Relaxed structures from a DFT study of interstitial Hf near the interface of monoclinic HfO2(001) on amorphous SiO2

They can include metastable forms and reference structures, such as a clean host or a free molecule. Learned potentials proposed many of the starting structures, and made any amorphous part.

A periodic cell (Hf101O356Si78, charge +3, net moment 1 μB), relaxed in HSE06:
535
Lattice="11.5873 11.5557 0 -11.3424 11.5557 0 0 0 26.6217" pbc="T T T"
O -4.854 15.168 0.046
O 0.674 15.638 0.044
O 2.975 20.197 0.014
O -1.023 1.848 0.084
O 7.969 8.834 0.091
O -3.624 8.94 0.101
O -7.727 11.03 0.08
O 3.455 11.292 0.063
O -3.985 12.567 0.118
O -0.812 13.415 0.075
O 1.213 6.739 0.166
O 1.325 18.275 0.209
O 6.27 15.706 0.307
O -1.878 5.341 0.544
O 0.601 9.332 0.461
O 2.913 13.825 0.482
O -1.65 16.833 0.535
O 0.72 20.843 0.512
O 5.516 6.912 0.642
Hf 5.703 11.391 0.634
O 7.59 11.776 0.607
O -6.068 7.131 0.722
O -8.513 13.993 0.661
Hf 3.584 6.726 0.763
Hf 3.625 18.304 0.932
Hf -1.427 9.046 1.019
Hf -1.361 20.574 0.972
Hf 0.801 2.214 1.126
Hf -5.971 11.47 1.123
Hf 0.945 13.788 1.201
Hf -3.475 16.081 1.22
Hf -3.718 4.454 1.253
Hf 9.255 12.33 1.387
Hf -2.163 12.43 1.382
Hf 4.854 14.719 1.379
Hf -9.119 10.052 1.538
Hf 2.434 10.076 1.526
Hf -6.817 14.788 1.517
Hf 0.124 5.574 1.555
Hf 6.81 7.984 1.63
Hf 0.276 17.133 1.604
Hf -4.62 7.92 1.671
O -10.085 11.861 1.71
O 3.754 16.445 1.742
O 5.819 9.697 1.837
O 1.331 11.866 1.761
O 8.43 14.213 1.804
O 3.682 4.996 1.863
O -5.447 9.762 1.922
O -2.883 14.364 1.871
O -0.805 7.372 1.994
O -0.703 18.903 1.994
O 5.592 12.978 2.347
O 10.153 10.672 2.383
O -1.368 10.756 2.381
O -5.883 13.064 2.368
O -3.577 17.718 2.414
O 0.926 3.769 2.479
O -3.736 6.157 2.45
O 3.266 8.332 2.508
O -8.163 8.401 2.528
O 1.032 15.306 2.544
O -0.606 1.726 2.693
O -2.821 8.67 2.694
O 8.598 8.655 2.692
O -7.458 11.035 2.655
O -0.571 13.27 2.678
O -5.038 15.598 2.696
O 1.612 6.255 2.842
O 3.841 10.939 2.775
O 6.433 15.553 2.825
O 1.844 17.825 2.8
O -3.409 12.068 3.018
O -1.14 5.111 3.197
O 1.222 9.727 3.215
O 3.668 14.396 3.204
O -1.015 16.664 3.217
O 8.284 12.096 3.269
O -7.773 14.442 3.273
O 1.41 21.307 3.272
O 5.865 7.555 3.418
O -5.581 7.575 3.464
Hf -11.141 11.564 3.643
Hf 0.362 11.555 3.64
Hf -1.951 6.969 3.712
Hf 4.827 9.334 3.724
Hf 7.281 13.825 3.686
Hf -4.19 13.905 3.69
Hf 2.769 16.159 3.7
Hf -1.839 18.529 3.707
Hf 2.563 4.677 3.755
Hf -6.608 9.317 3.759
Hf 4.105 12.596 4.024
Hf -0.608 3.345 4.126
Hf 1.763 7.942 4.103
Hf -2.814 10.32 4.071
Hf 8.66 10.288 4.097
Hf -7.403 12.615 4.132
Hf -5.136 5.662 4.193
Hf -0.472 14.901 4.161
Hf -5.048 17.259 4.165
Hf 1.899 19.474 4.152
O 6.648 10.006 4.433
O -9.396 12.322 4.402
O 2.067 12.344 4.391
O -2.6 3.03 4.491
O 4.318 5.361 4.503
O -4.811 10.008 4.471
O -2.477 14.519 4.516
O 4.456 16.933 4.478
O -0.24 7.552 4.564
O -0.101 19.114 4.55
O -0.941 10.579 4.999
O 10.555 10.558 5.024
O -5.481 12.906 5.009
O 5.994 12.869 5.022
O 1.3 3.628 5.083
O -3.232 5.944 5.103
O 3.635 8.247 5.124
O -7.801 8.266 5.141
O 1.436 15.204 5.088
O -3.133 17.484 5.076
O -0.306 1.461 5.313
O -2.511 8.418 5.346
O -7.087 10.742 5.309
O 4.383 10.717 5.327
O -0.172 13.034 5.303
O -4.729 15.343 5.327
O 2.067 6.073 5.408
O 6.744 15.343 5.382
O 2.207 17.645 5.403
O -2.373 19.935 5.353
O -3.198 11.404 5.813
O -0.96 4.38 5.929
O 1.358 8.992 5.878
O 8.28 11.283 5.906
O -7.758 13.601 5.923
O 3.728 13.608 5.878
O -0.846 15.945 5.922
O 1.496 20.516 5.914
O -5.501 6.612 6.029
O 5.956 6.615 6.01
Hf 1.562 1.741 6.313
Hf -0.609 8.625 6.34
Hf -5.171 10.97 6.301
Hf 6.277 10.955 6.29
Hf 1.732 13.296 6.283
Hf -2.855 15.619 6.345
Hf -0.486 20.175 6.35
Hf -2.969 4.052 6.353
Hf 3.93 6.36 6.385
Hf 4.062 17.908 6.39
Hf 3.105 9.656 6.735
Hf -1.437 11.994 6.696
Hf 10.018 11.968 6.714
Hf -6.016 14.331 6.738
Hf 5.449 14.306 6.723
Hf 0.757 5.069 6.807
Hf -3.757 7.358 6.793
Hf -8.363 9.66 6.764
Hf 0.902 16.623 6.794
Hf -3.641 18.91 6.789
O -9.328 11.449 7.033
O 2.145 11.449 7.022
O 6.725 9.127 7.092
O -4.718 9.155 7.103
O -2.354 13.813 7.136
O 9.098 13.787 7.123
O 4.508 16.095 7.14
O 4.385 4.548 7.151
O -0.144 6.866 7.232
O -0.019 18.413 7.224
O -0.593 10.293 7.604
O -5.139 12.612 7.638
O 6.332 12.597 7.644
O -0.457 21.831 7.632
O 1.645 3.351 7.705
O 4.001 7.962 7.745
O 1.779 14.906 7.697
O -2.773 17.209 7.737
O -2.892 5.659 7.751
O -7.461 7.96 7.754
O 0.101 1.288 7.943
O -6.678 10.522 7.913
O 4.786 10.514 7.913
O 0.224 12.844 7.921
O 2.45 5.911 8.035
O -2.108 8.195 8.021
O -4.328 15.178 7.964
O 7.154 15.175 7.99
O 2.578 17.464 8.032
O -1.984 19.745 8.022
O 1.998 9.297 8.483
O -2.556 11.621 8.459
O 8.951 11.631 8.508
O -7.056 13.998 8.533
O 4.406 13.988 8.522
O 2.138 20.861 8.505
O -0.315 4.706 8.608
O -0.189 16.258 8.59
O -4.798 7.039 8.659
O 6.662 7.031 8.652
Hf -5.795 8.81 8.949
Hf 5.668 8.809 8.939
Hf -10.38 11.115 8.891
Hf 1.089 11.116 8.864
Hf -3.431 13.427 8.902
Hf 8.037 13.426 8.911
Hf 3.322 4.215 8.993
Hf 3.456 15.763 8.984
Hf -1.242 6.516 9.082
Hf -1.109 18.065 9.072
Hf -6.65 12.158 9.293
Hf 4.824 12.15 9.284
Hf 0.151 2.896 9.395
Hf -4.365 5.208 9.443
Hf -2.1 9.836 9.356
Hf 9.379 9.827 9.374
Hf 0.283 14.449 9.371
Hf -4.247 16.768 9.441
Hf 2.483 7.558 9.461
Hf 2.614 19.105 9.471
O 2.827 11.818 9.644
O -4.079 9.527 9.741
O 7.393 9.529 9.729
O -8.643 11.829 9.659
O -1.831 2.438 9.87
O 0.526 7.089 9.925
O -1.704 13.972 9.858
O -6.248 16.445 9.865
O 5.22 16.45 9.866
O 0.653 18.643 9.921
O -0.22 10.15 10.168
O -4.762 12.409 10.244
O 6.712 12.403 10.247
O -0.083 21.693 10.201
O 2.018 3.189 10.308
O 2.145 14.744 10.293
O -2.499 5.362 10.375
O -7.031 7.746 10.383
O 4.427 7.744 10.373
O -2.373 16.91 10.351
O -6.33 10.239 10.511
O 5.139 10.234 10.5
O 0.592 12.552 10.528
O -4.006 14.848 10.516
O 7.458 14.851 10.533
O 0.463 0.995 10.561
O 2.839 5.606 10.644
O 2.963 17.166 10.64
O -1.772 7.909 10.726
O -1.646 19.46 10.726
O 2.106 8.821 11.099
O 8.978 10.947 11.139
O -2.501 10.966 11.111
O -7.03 13.184 11.065
O 4.439 13.184 11.051
O 2.235 20.373 11.107
O -0.09 15.426 11.234
O -0.217 3.871 11.257
O -4.745 6.129 11.517
Hf -9.025 12.778 11.546
Hf 2.442 12.77 11.521
O -4.619 17.679 11.498
Hf -2.255 3.627 11.601
Hf 4.712 5.92 11.639
Hf -4.408 10.471 11.613
Hf 7.063 10.463 11.606
Hf -2.126 15.174 11.576
Hf 4.833 17.478 11.646
Hf 0.108 8.23 11.721
Hf 0.233 19.788 11.724
Hf -0.707 11.537 11.818
Hf -5.218 13.763 11.801
Hf 6.248 13.757 11.798
Hf -7.61 9.468 11.905
Hf 3.857 9.462 11.891
Hf 10.764 11.527 11.863
Hf 1.674 16.152 12.041
Hf 1.547 4.598 12.056
O -8.466 11.132 12.323
O 3.019 11.134 12.31
Hf -3.074 7.046 12.436
O -3.941 8.783 12.395
O 7.519 8.767 12.384
Hf -2.944 18.595 12.428
O -6.327 15.431 12.5
O 5.129 15.421 12.492
O 1.459 6.856 12.583
O 1.58 18.421 12.591
O -0.452 9.832 12.677
O -0.319 21.374 12.71
O -1.703 13.209 12.775
O 9.753 13.201 12.8
O 2.667 14.45 12.839
O 2.552 2.902 12.861
O -4.134 12.231 12.867
O 7.323 12.226 12.872
O -7.46 7.698 12.99
O 4.006 7.687 12.977
O -3.722 14.624 13.03
O 7.736 14.621 13.043
O -2.134 4.958 13.092
O -6.035 10.531 13.099
O 5.445 10.509 13.072
O 0.825 12.206 13.128
O -2.012 16.51 13.055
O -0.996 7.075 13.198
O -10.647 12.219 13.186
O -0.87 18.62 13.195
O 3.283 5.378 13.289
O 3.402 16.946 13.286
Si 4.118 14.667 13.549
Si 2.719 6.875 13.597
O -6.546 13.185 13.597
O 4.907 13.16 13.584
Si -3.084 13.259 13.638
Si -7.34 14.693 13.571
O 0.571 16.319 13.641
Si 2.837 18.443 13.608
O 0.447 4.772 13.66
Si 8.365 13.253 13.654
Si -0.779 17.118 13.937
Si -0.897 5.582 13.961
Si 5.153 11.611 14.227
O 1.609 9.823 14.253
Si -6.31 11.64 14.254
O 1.733 21.418 14.307
O -3.438 6.942 14.399
O -3.287 18.481 14.392
Si -10.632 11.315 14.522
Si 0.835 11.285 14.451
O -0.677 11.018 15.015
O 2.317 7.415 15.065
O 10.78 11.027 15.067
O 3.906 11.082 15.055
O -7.558 11.168 15.116
O -7.432 15.075 15.095
O 4.016 15.059 15.065
O 2.434 18.998 15.073
O -3.117 13.228 15.258
O 8.31 13.22 15.273
O -5.181 11.813 15.381
O 6.256 11.789 15.375
Si 1.63 8.81 15.534
O -2.472 9.098 15.541
O -0.984 16.868 15.523
O -1.072 5.387 15.56
O 8.984 9.085 15.553
Si 1.762 20.394 15.575
O 1.624 11.962 15.712
Si -3.249 7.686 15.804
O -9.851 11.982 15.798
Si -3.095 19.202 15.81
O 0.088 8.662 15.964
Si -1.096 9.784 15.99
O 0.225 20.249 16.033
Si -0.993 21.339 16.03
Si -4.422 12.947 16.233
Si 7.002 12.918 16.241
Si 2.899 11.141 16.299
Si -8.554 11.179 16.374
O -5.291 14.314 16.417
O 6.117 14.275 16.441
O 6.811 7.8 16.509
O -4.681 7.986 16.464
Si -6.685 15.148 16.518
Si 4.734 15.134 16.498
O -8.956 9.628 16.704
O 2.478 9.607 16.67
O 4.81 5.167 16.823
O 4.91 16.711 16.777
O -2.464 6.882 17.001
O -2.243 18.446 16.99
Si -1.23 5.847 17.104
Si -1.066 17.351 17.064
O -1.226 10.369 17.47
O 10.153 10.355 17.509
O 3.662 14.535 17.534
O 0.35 18 17.493
O 0.13 6.57 17.602
O 3.531 11.895 17.563
O -7.704 14.525 17.59
O -6.877 7.702 17.69
O -7.918 11.902 17.663
O -4.125 12.342 17.699
O 7.298 12.291 17.696
O 4.619 7.676 17.77
Si -5.397 8.371 17.841
Si 6.149 8.223 17.905
Si 4.359 17.691 17.949
Si 4.199 6.122 17.988
O 6.423 9.798 18.018
O -5.252 9.965 18.012
O 2.61 6.001 18.113
O -1.337 16.223 18.237
O 2.791 17.512 18.192
O -1.46 4.684 18.256
Si 3.194 13.257 18.381
Si -8.168 13.283 18.489
O 1.619 13.278 18.7
O 1.602 1.796 18.816
Si 1.197 6.361 18.788
Si -4.422 11.134 18.766
Si 7.05 11.078 18.769
Si 1.337 17.877 18.758
Si -1.391 10.593 19.042
Si 10.067 10.633 19.08
O -4.789 7.727 19.213
O 4.902 5.581 19.344
O 6.691 7.516 19.283
O 5.173 17.2 19.253
O -2.98 10.683 19.359
O -0.594 11.927 19.45
O 10.95 11.938 19.407
O 8.495 10.799 19.458
O 1.4 19.259 19.569
Si -0.749 4.378 19.716
O 0.665 5.164 19.733
O 1.334 7.693 19.676
O 4.075 13.28 19.717
Si -0.645 15.927 19.704
O 0.758 16.733 19.741
Si 0.505 13.028 19.849
O -7.252 13.345 19.82
Si 0.424 1.49 19.883
O -0.711 9.372 19.862
O 5.929 11.39 19.886
O -0.624 20.955 19.906
O -0.446 2.83 20.034
O -5.364 11.554 20.007
O -0.336 14.383 20.009
Si 6.124 6.263 20.137
Si -5.287 6.453 20.062
O -4.039 5.499 20.366
O -9.673 10.085 20.424
O -4.042 16.756 20.404
Si 0.707 8.915 20.491
O 1.81 10.111 20.48
Si 0.81 20.447 20.453
Si 4.922 12.337 20.703
Si -6.477 12.362 20.842
O -1.645 4.871 20.981
O -1.568 16.397 20.957
O -10.156 12.525 21.245
O 1.3 12.559 21.205
O -6 6.836 21.482
O -7.675 11.462 21.505
O 5.94 13.263 21.536
Si -3.116 5.014 21.591
O 5.508 6.628 21.603
Si -9.278 11.18 21.551
Si 2.179 11.239 21.593
O 3.784 11.54 21.581
Si -3.031 16.391 21.607
O -5.606 13.13 21.986
O 5.358 15.752 21.976
O 0.625 19.99 22.008
O 0.447 8.523 22.051
O 7.878 15.144 22.15
O -3.45 14.918 22.212
Si 6.378 14.554 22.366
O -5.895 15.604 22.484
Si 5.138 17.253 22.533
Si -4.895 14.367 22.732
Si 5.086 5.596 22.767
O -3.183 6.162 22.772
O -3.155 17.538 22.784
O -9.764 10.538 22.989
O 1.658 10.627 23.035
O 3.532 5.657 23.119
O 3.645 17.37 23.076
Si 0.687 9.356 23.404
Si 0.822 20.845 23.356
O -5.527 5.849 23.86
O 6.197 14.049 23.907
O -0.588 21.361 23.924
Si -4.139 6.607 24.006
O -0.726 9.825 24.047
O 5.902 5.972 24.112
Si -3.962 18.128 24.067
O 1.4 4.914 24.203
O -4.425 8.198 24.215
O 7.265 8.164 24.23
O -7.485 11.7 24.311
O -1.244 12.276 24.348
O 10.246 12.268 24.3
O -4.664 13.901 24.315
O -0.53 3.123 24.371
Si 2.979 4.895 24.429
O -0.069 14.533 24.39
O 1.825 16.261 24.35
O -3.252 10.46 24.502
O 8.281 10.462 24.5
O -7.93 14.869 24.473
Si 3.346 16.721 24.534
O 1.295 8.397 24.561
O 3.671 12.961 24.566
O 1.407 19.927 24.562
O -0.959 5.622 24.745
Si -1.714 10.805 24.828
Si 9.819 10.783 24.781
O -0.652 17.022 24.752
Si 4.935 13.977 24.881
O 4.24 15.423 24.922
Si 0.113 4.465 25.002
Si 0.467 15.907 25.054
Si -0.481 1.735 25.152
Si -7.227 10.376 25.187
Si -0.217 13.166 25.174
Si -4.201 9.398 25.262
Si 7.316 9.416 25.267
O -3.469 6.142 25.415
Hf -8.234 13.213 25.37
O -3.202 17.562 25.411
O 1.093 1.418 25.536
O 1.261 12.596 25.643
O 5.958 10.149 25.693
O -5.61 10.215 25.652
O 3.588 17.76 25.693
O 3.476 5.599 25.779
Si -1.913 6.292 25.83
Si -1.63 17.761 25.783
Si 2.899 12.62 25.947
Si -4.825 13.713 25.898
O -1.15 19.256 26.007
O -1.435 7.792 26.06
Si 1.375 8.22 26.149
Si 1.457 19.741 26.153
O 10.001 10.75 26.401
O -6.333 13.228 26.353
O 5.339 13.367 26.354
O -1.648 10.843 26.47
O 0.456 4.132 26.586
O 2.91 8.584 26.617
